Relaxed structures from a DFT study of one W atom on free-standing graphene with a divacancy whose 4 rim atoms each carry one H

They can include metastable forms and reference structures, such as a clean host or a free molecule. Learned potentials proposed many of the starting structures, and made any amorphous part.

A slab (C70H4W, net moment 2 μB), relaxed in r2SCAN+rVV10:
75
Lattice="14.7285 0 0 -7.3642 12.7552 0 0 0 14" pbc="T T F"
H 13.279 0.102 5.092
H -6.584 11.612 5.18
C 5.514 12.434 6.025
C 8.033 10.951 6.052
C 6.761 10.255 6.195
C 5.533 10.971 6.185
C -5.468 10.254 6.415
C 11.658 0.377 6.495
C 8.003 8.147 6.528
C 6.772 8.851 6.472
C 9.245 8.856 6.527
C 4.309 10.277 6.473
C 3.086 10.989 6.546
C 5.55 8.157 6.586
C 4.318 8.872 6.586
C 3.088 12.422 6.585
C 9.221 0.365 6.727
C 11.696 1.764 6.749
C 6.775 6.033 6.708
C 9.237 6.026 6.726
C 3.095 6.749 6.747
C 5.55 6.742 6.687
C 8.004 6.741 6.656
C 10.464 6.729 6.733
C -4.263 8.149 6.676
C 3.09 8.164 6.683
C -3.048 8.867 6.713
C 1.865 8.871 6.697
C -3.06 10.286 6.73
C 1.864 10.29 6.659
C -4.296 10.988 6.663
C 0.628 10.997 6.73
C 6.756 0.362 6.8
C 6.768 1.783 6.816
C 9.231 1.778 6.767
C 5.544 2.491 6.846
C 7.998 2.49 6.796
C 10.464 2.479 6.791
C 5.548 3.909 6.817
C 8.002 3.904 6.79
C 10.464 3.899 6.814
C 4.323 4.625 6.813
C 6.776 4.615 6.777
C 9.236 4.611 6.784
C 11.694 4.601 6.817
C -3.037 6.02 6.786
C -0.589 6.036 6.832
C 1.87 6.044 6.798
C 4.322 6.038 6.752
C -1.815 6.742 6.793
C 0.638 6.749 6.797
C -1.816 8.158 6.759
C 0.635 8.163 6.756
C -0.594 8.869 6.761
C -0.598 10.29 6.764
C -1.831 10.996 6.784
C -4.342 12.423 6.85
C -1.844 12.412 6.806
C 0.624 12.412 6.757
C 4.278 0.363 6.856
C 4.31 1.784 6.888
C 3.098 2.503 6.921
C 12.939 2.462 6.918
C -1.801 3.884 6.878
C 0.645 3.927 6.913
C 3.097 3.92 6.864
C -0.587 4.623 6.89
C 1.874 4.632 6.853
C 1.8 0.385 7.048
C 1.871 1.801 7.014
C 0.657 2.532 7.031
C -0.542 1.768 7.171
W 7.16 12.42 7.308
H -0.407 1.185 8.31
H 6.889 11.924 8.908

A slab (C70H4W, net moment 2 μB), relaxed in r2SCAN+rVV10:
75
Lattice="14.7285 0 0 -7.3642 12.7552 0 0 0 14" pbc="T T F"
H 13.642 0.124 5.304
H -6.715 11.877 5.302
C 7.985 10.865 5.672
C 5.416 12.349 5.674
C 6.747 10.227 5.753
C 5.482 10.957 5.753
C 6.741 8.835 6.027
C 4.28 10.256 6.027
C 11.664 0.334 6.086
C 5.514 8.134 6.135
C 4.286 8.843 6.135
C -5.544 10.269 6.084
C 7.972 8.14 6.157
C 9.194 8.853 6.212
C 3.062 10.974 6.156
C 3.068 12.39 6.212
C 9.209 0.348 6.339
C 4.297 6.026 6.331
C 6.752 6.016 6.295
C 3.069 6.735 6.332
C 5.521 6.727 6.256
C 7.977 6.722 6.273
C -4.304 8.15 6.34
C 3.063 8.146 6.257
C 1.832 8.857 6.295
C 1.832 10.27 6.271
C 6.756 0.353 6.444
C 9.218 1.765 6.357
C 11.693 1.764 6.366
C 7.99 2.473 6.404
C 10.456 2.472 6.379
C 5.528 3.897 6.425
C 7.984 3.895 6.394
C 10.439 3.89 6.443
C 4.304 4.611 6.409
C 6.757 4.602 6.372
C 9.207 4.602 6.404
C 1.84 6.034 6.411
C 9.202 6.019 6.362
C 0.609 6.737 6.428
C 10.429 6.735 6.386
C -1.855 8.157 6.406
C 0.606 8.153 6.374
C -3.082 8.866 6.357
C -0.621 8.863 6.394
C -3.088 10.292 6.375
C -0.62 10.275 6.401
C -4.32 11.01 6.361
C -1.852 10.987 6.438
C 0.61 10.98 6.359
C 0.617 12.4 6.382
C 6.762 1.768 6.455
C 5.531 2.48 6.498
C 3.08 3.911 6.47
C 1.846 4.624 6.472
C 11.657 4.607 6.491
C -3.073 6.028 6.45
C -0.619 6.031 6.504
C -1.851 6.741 6.46
C -1.841 12.4 6.483
C 4.3 0.346 6.602
C 1.858 1.808 6.646
C 4.307 1.779 6.589
C 0.636 2.514 6.649
C 3.093 2.505 6.563
C -1.852 3.898 6.61
C 0.622 3.932 6.567
C -0.615 4.62 6.596
C 12.88 2.483 6.666
C -4.291 12.397 6.66
H 14.117 0.766 6.801
H -6.395 12.609 6.798
C 1.878 0.404 6.97
C -0.59 1.828 6.974
W 0.801 1.381 8.698

A slab (C70H4W, net moment 2 μB), relaxed in r2SCAN+rVV10:
75
Lattice="14.7285 0 0 -7.3642 12.7552 0 0 0 14" pbc="T T F"
H 13.371 0.105 5.143
H -6.596 11.633 5.144
C 8.024 10.993 6.032
C 5.506 12.446 6.031
C 6.753 10.281 6.168
C 5.526 10.99 6.168
C 11.64 0.404 6.376
C 6.766 8.874 6.425
C -5.472 10.284 6.379
C 4.301 10.297 6.426
C 5.544 8.18 6.543
C 7.998 8.172 6.471
C 4.311 8.893 6.544
C 9.241 8.884 6.471
C 3.077 11.013 6.472
C 3.071 12.446 6.471
C 9.211 0.392 6.609
C 11.684 1.785 6.615
C 9.233 6.05 6.645
C 6.771 6.058 6.648
C 5.546 6.766 6.643
C 8.001 6.766 6.589
C -4.268 8.173 6.609
C 3.084 8.187 6.643
C 1.86 8.894 6.65
C 1.858 10.313 6.591
C -4.298 11.013 6.62
C 0.621 11.022 6.649
C 6.75 0.388 6.711
C 6.764 1.809 6.728
C 9.224 1.803 6.65
C 7.994 2.515 6.697
C 10.459 2.502 6.671
C 7.998 3.929 6.7
C 10.46 3.923 6.71
C 6.773 4.639 6.709
C 9.234 4.635 6.69
C 11.693 4.621 6.722
C -3.041 6.041 6.706
C 4.317 6.062 6.717
C -1.817 6.764 6.724
C 3.09 6.771 6.717
C 10.461 6.752 6.655
C -1.82 8.181 6.697
C 0.63 8.186 6.709
C -3.052 8.891 6.652
C -0.598 8.892 6.702
C -3.065 10.31 6.676
C -0.605 10.315 6.695
C -1.834 11.021 6.716
C -1.846 12.438 6.73
C 0.616 12.436 6.659
C 4.279 0.392 6.783
C 4.31 1.809 6.824
C 5.543 2.517 6.777
C 12.953 2.469 6.787
C -1.801 3.902 6.776
C 3.095 3.946 6.83
C 5.546 3.934 6.759
C -0.59 4.638 6.818
C 4.319 4.649 6.773
C 1.869 4.654 6.829
C -0.593 6.059 6.773
C 1.865 6.065 6.772
C 0.632 6.771 6.757
C -4.34 12.453 6.792
C 3.096 2.528 6.873
C 0.639 3.946 6.87
C 1.817 0.419 7.005
C -0.548 1.784 7.003
C 1.879 1.824 6.975
C 0.638 2.54 6.973
W 7.173 12.427 7.328
H 0.34 0.594 8.621
H 6.802 11.78 8.857
